Relaxed structures from a DFT study of HfI4 adsorbed on bare Ru(0001)

They can include metastable forms and reference structures, such as a clean host or a free molecule. Learned potentials proposed many of the starting structures, and made any amorphous part.

A slab (HfI4Ru64), relaxed in r2SCAN+rVV10 with the first 32 atoms held:
69
Lattice="10.788 0 0 -5.394 9.3427 0 0 0 27" pbc="T T F"
Ru 0 1.557 5
Ru 2.697 1.557 5
Ru 5.394 1.557 5
Ru 8.091 1.557 5
Ru -1.349 3.893 5
Ru 1.349 3.893 5
Ru 4.045 3.893 5
Ru 6.743 3.893 5
Ru -2.697 6.229 5
Ru 0 6.229 5
Ru 2.697 6.229 5
Ru 5.394 6.229 5
Ru -4.045 8.564 5
Ru -1.349 8.564 5
Ru 1.349 8.564 5
Ru 4.045 8.564 5
Ru 1.349 0.779 7.126
Ru 4.045 0.779 7.126
Ru 6.743 0.779 7.126
Ru 9.44 0.779 7.126
Ru 0 3.114 7.126
Ru 2.697 3.114 7.126
Ru 5.394 3.114 7.126
Ru 8.091 3.114 7.126
Ru -1.349 5.45 7.126
Ru 1.349 5.45 7.126
Ru 4.045 5.45 7.126
Ru 6.743 5.45 7.126
Ru -2.697 7.786 7.126
Ru 0 7.786 7.126
Ru 2.697 7.786 7.126
Ru 5.394 7.786 7.126
Ru 2.706 1.548 9.249
Ru 5.396 1.54 9.216
Ru 1.353 3.9 9.247
Ru 6.771 3.902 9.197
Ru 2.703 6.214 9.244
Ru -4.041 8.55 9.249
Ru 4.054 8.561 9.249
Ru 0.005 1.552 9.256
Ru 8.105 1.555 9.254
Ru -1.342 3.89 9.258
Ru 4.051 3.894 9.255
Ru -2.682 6.235 9.255
Ru 0.001 6.226 9.271
Ru 5.397 6.224 9.258
Ru -1.349 8.551 9.251
Ru 1.36 8.559 9.26
Ru 1.33 0.738 11.315
Ru 4.059 0.759 11.316
Ru 6.747 0.788 11.314
Ru 9.441 0.756 11.287
Ru -0.013 3.12 11.308
Ru 2.65 3.071 11.336
Ru 5.46 3.088 11.251
Ru 8.078 3.113 11.32
Ru -1.33 5.473 11.287
Ru 1.337 5.467 11.326
Ru 6.759 5.469 11.317
Ru -2.702 7.777 11.29
Ru -0.023 7.762 11.282
Ru 2.718 7.789 11.311
Ru 5.407 7.801 11.283
Ru 4.064 5.492 11.378
Hf 4.278 3.544 13.328
I 1.375 2.302 13.64
I 2.747 6.188 13.69
I 5.303 0.672 13.758
I 7.225 4.268 13.755

A slab (HfI4Ru64), relaxed in r2SCAN+rVV10 with the first 32 atoms held:
69
Lattice="10.788 0 0 -5.394 9.3427 0 0 0 27" pbc="T T F"
Ru 0 1.557 5
Ru 2.697 1.557 5
Ru 5.394 1.557 5
Ru 8.091 1.557 5
Ru -1.349 3.893 5
Ru 1.349 3.893 5
Ru 4.045 3.893 5
Ru 6.743 3.893 5
Ru -2.697 6.229 5
Ru 0 6.229 5
Ru 2.697 6.229 5
Ru 5.394 6.229 5
Ru -4.045 8.564 5
Ru -1.349 8.564 5
Ru 1.349 8.564 5
Ru 4.045 8.564 5
Ru 1.349 0.779 7.126
Ru 4.045 0.779 7.126
Ru 6.743 0.779 7.126
Ru 9.44 0.779 7.126
Ru 0 3.114 7.126
Ru 2.697 3.114 7.126
Ru 5.394 3.114 7.126
Ru 8.091 3.114 7.126
Ru -1.349 5.45 7.126
Ru 1.349 5.45 7.126
Ru 4.045 5.45 7.126
Ru 6.743 5.45 7.126
Ru -2.697 7.786 7.126
Ru 0 7.786 7.126
Ru 2.697 7.786 7.126
Ru 5.394 7.786 7.126
Ru 5.411 1.55 9.236
Ru -0.006 1.562 9.215
Ru -2.687 6.204 9.187
Ru 2.705 6.225 9.247
Ru -4.046 8.566 9.23
Ru -1.33 8.566 9.229
Ru 2.702 1.549 9.253
Ru 8.094 1.554 9.257
Ru -1.339 3.885 9.266
Ru 1.348 3.893 9.265
Ru 4.056 3.892 9.258
Ru 6.756 3.884 9.265
Ru 0.011 6.229 9.255
Ru 5.408 6.224 9.253
Ru 1.358 8.559 9.26
Ru 4.049 8.56 9.268
Ru -2.68 7.762 11.229
Ru 1.348 0.793 11.343
Ru 4.044 0.789 11.339
Ru 6.776 0.777 11.286
Ru 9.412 0.783 11.321
Ru 0.001 3.131 11.319
Ru 2.709 3.143 11.306
Ru 5.426 3.099 11.299
Ru 8.089 3.111 11.291
Ru -1.341 5.439 11.286
Ru 6.756 5.449 11.324
Ru 1.36 5.457 11.293
Ru 4.025 5.463 11.29
Ru 5.382 7.744 11.331
Ru 2.692 7.773 11.29
Ru 0.015 7.773 11.36
Hf -2.873 8.843 13.408
I 0.038 1.42 13.65
I 4.016 2.252 13.644
I 6.019 6.598 13.801
I -0.434 7.436 14.088

A slab (HfI4Ru64), relaxed in r2SCAN+rVV10 with the first 32 atoms held:
69
Lattice="10.788 0 0 -5.394 9.3427 0 0 0 27" pbc="T T F"
Ru 0 1.557 5
Ru 2.697 1.557 5
Ru 5.394 1.557 5
Ru 8.091 1.557 5
Ru -1.349 3.893 5
Ru 1.349 3.893 5
Ru 4.045 3.893 5
Ru 6.743 3.893 5
Ru -2.697 6.229 5
Ru 0 6.229 5
Ru 2.697 6.229 5
Ru 5.394 6.229 5
Ru -4.045 8.564 5
Ru -1.349 8.564 5
Ru 1.349 8.564 5
Ru 4.045 8.564 5
Ru 1.349 0.779 7.126
Ru 4.045 0.779 7.126
Ru 6.743 0.779 7.126
Ru 9.44 0.779 7.126
Ru 0 3.114 7.126
Ru 2.697 3.114 7.126
Ru 5.394 3.114 7.126
Ru 8.091 3.114 7.126
Ru -1.349 5.45 7.126
Ru 1.349 5.45 7.126
Ru 4.045 5.45 7.126
Ru 6.743 5.45 7.126
Ru -2.697 7.786 7.126
Ru 0 7.786 7.126
Ru 2.697 7.786 7.126
Ru 5.394 7.786 7.126
Ru 0 1.546 9.234
Ru 2.706 1.55 9.239
Ru 8.112 1.544 9.242
Ru 6.748 3.894 9.243
Ru -2.688 6.217 9.229
Ru 0.016 6.226 9.213
Ru -1.331 8.566 9.242
Ru 4.04 8.554 9.247
Ru 5.399 1.554 9.257
Ru -1.335 3.896 9.261
Ru 1.347 3.903 9.253
Ru 4.047 3.893 9.252
Ru 2.717 6.229 9.261
Ru 5.393 6.22 9.251
Ru -4.036 8.567 9.255
Ru 1.358 8.552 9.255
Ru 6.737 0.747 11.308
Ru 9.445 0.749 11.309
Ru 1.375 0.804 11.305
Ru 4.039 0.768 11.282
Ru 2.708 3.13 11.281
Ru 5.365 3.112 11.311
Ru 8.039 3.087 11.318
Ru 4.012 5.431 11.296
Ru -1.307 5.526 11.316
Ru 1.358 5.461 11.308
Ru 6.752 5.457 11.313
Ru -2.673 7.791 11.315
Ru 0 7.772 11.29
Ru 2.681 7.768 11.292
Ru 5.381 7.758 11.289
Ru 0.067 3.114 11.384
Hf -1.393 4.134 13.376
I 6.698 6.994 13.543
I 0.005 1.482 13.644
I 6.738 2.403 13.617
I -0.863 5.343 15.783

A slab (HfI4Ru64), relaxed in rev-vdW-DF2 with the first 32 atoms held:
69
Lattice="10.8452 0 0 -5.4226 9.3922 0 0 0 27.1431" pbc="T T F"
Ru 0 1.565 5.026
Ru 2.711 1.565 5.026
Ru 5.423 1.565 5.026
Ru 8.134 1.565 5.026
Ru -1.356 3.914 5.026
Ru 1.356 3.914 5.026
Ru 4.066 3.914 5.026
Ru 6.779 3.914 5.026
Ru -2.711 6.262 5.026
Ru 0 6.262 5.026
Ru 2.711 6.262 5.026
Ru 5.423 6.262 5.026
Ru -4.066 8.609 5.026
Ru -1.356 8.609 5.026
Ru 1.356 8.609 5.026
Ru 4.066 8.609 5.026
Ru 1.356 0.783 7.164
Ru 4.066 0.783 7.164
Ru 6.779 0.783 7.164
Ru 9.49 0.783 7.164
Ru 0 3.131 7.164
Ru 2.711 3.131 7.164
Ru 5.423 3.131 7.164
Ru 8.134 3.131 7.164
Ru -1.356 5.479 7.164
Ru 1.356 5.479 7.164
Ru 4.066 5.479 7.164
Ru 6.779 5.479 7.164
Ru -2.711 7.827 7.164
Ru 0 7.827 7.164
Ru 2.711 7.827 7.164
Ru 5.423 7.827 7.164
Ru 6.806 3.922 9.247
Ru 5.425 1.547 9.262
Ru 0.003 1.56 9.304
Ru 2.72 1.558 9.297
Ru 8.147 1.563 9.301
Ru -1.349 3.911 9.305
Ru 1.359 3.92 9.294
Ru 4.071 3.916 9.302
Ru 2.716 6.248 9.291
Ru -2.698 6.269 9.303
Ru -0.001 6.26 9.316
Ru 5.424 6.258 9.305
Ru -4.063 8.596 9.295
Ru -1.357 8.598 9.299
Ru 1.367 8.604 9.307
Ru 4.076 8.607 9.296
Ru 9.489 0.76 11.349
Ru 5.486 3.105 11.31
Ru -1.336 5.502 11.349
Ru -0.023 7.804 11.343
Ru 5.437 7.843 11.345
Ru 1.339 0.74 11.375
Ru 4.079 0.766 11.378
Ru 6.786 0.792 11.375
Ru -0.015 3.138 11.369
Ru 2.671 3.093 11.396
Ru 8.124 3.128 11.38
Ru 1.339 5.495 11.387
Ru 4.088 5.519 11.437
Ru 6.791 5.498 11.378
Ru -2.717 7.819 11.352
Ru 2.734 7.834 11.374
Hf 4.313 3.573 13.398
I 1.373 2.306 13.693
I 2.726 6.224 13.737
I 5.346 0.686 13.815
I 7.299 4.3 13.81

A slab (HfI4Ru64), relaxed in vdW-DF2 with the first 32 atoms held:
69
Lattice="11.1785 0 0 -5.5893 9.6809 0 0 0 27.9774" pbc="T T F"
Ru 0 1.613 5.181
Ru 2.795 1.613 5.181
Ru 5.589 1.613 5.181
Ru 8.384 1.613 5.181
Ru -1.398 4.034 5.181
Ru 1.398 4.034 5.181
Ru 4.191 4.034 5.181
Ru 6.987 4.034 5.181
Ru -2.795 6.455 5.181
Ru 0 6.455 5.181
Ru 2.795 6.455 5.181
Ru 5.589 6.455 5.181
Ru -4.191 8.874 5.181
Ru -1.398 8.874 5.181
Ru 1.398 8.874 5.181
Ru 4.191 8.874 5.181
Ru 1.398 0.807 7.384
Ru 4.191 0.807 7.384
Ru 6.987 0.807 7.384
Ru 9.782 0.807 7.384
Ru 0 3.227 7.384
Ru 2.795 3.227 7.384
Ru 5.589 3.227 7.384
Ru 8.384 3.227 7.384
Ru -1.398 5.647 7.384
Ru 1.398 5.647 7.384
Ru 4.191 5.647 7.384
Ru 6.987 5.647 7.384
Ru -2.795 8.068 7.384
Ru 0 8.068 7.384
Ru 2.795 8.068 7.384
Ru 5.589 8.068 7.384
Ru 7.011 4.041 9.525
Ru 0.005 1.613 9.58
Ru 2.818 1.603 9.609
Ru 5.581 1.6 9.551
Ru 8.394 1.609 9.586
Ru -1.397 4.031 9.586
Ru 1.402 4.036 9.556
Ru 4.188 4.034 9.608
Ru 2.804 6.438 9.587
Ru 5.591 6.447 9.61
Ru -2.786 6.464 9.59
Ru 0.009 6.453 9.598
Ru -4.189 8.868 9.592
Ru -1.397 8.864 9.582
Ru 1.404 8.872 9.583
Ru 4.204 8.867 9.575
Ru 1.37 0.773 11.724
Ru 7.013 0.808 11.684
Ru 9.766 0.768 11.69
Ru 5.643 3.201 11.669
Ru 8.364 3.213 11.722
Ru -0.009 3.252 11.699
Ru -1.368 5.68 11.684
Ru 1.376 5.684 11.696
Ru 7.01 5.654 11.724
Ru 0.012 8.04 11.688
Ru -2.799 8.061 11.697
Ru 2.777 8.085 11.689
Ru 5.602 8.091 11.696
Ru 4.226 0.777 11.779
Ru 2.76 3.204 11.787
Ru 4.183 5.701 11.794
Hf 4.451 3.378 13.894
I 1.237 2.473 14.185
I 7.526 4.273 14.324
I 4.859 0.61 14.73
I 3.766 6.123 14.687
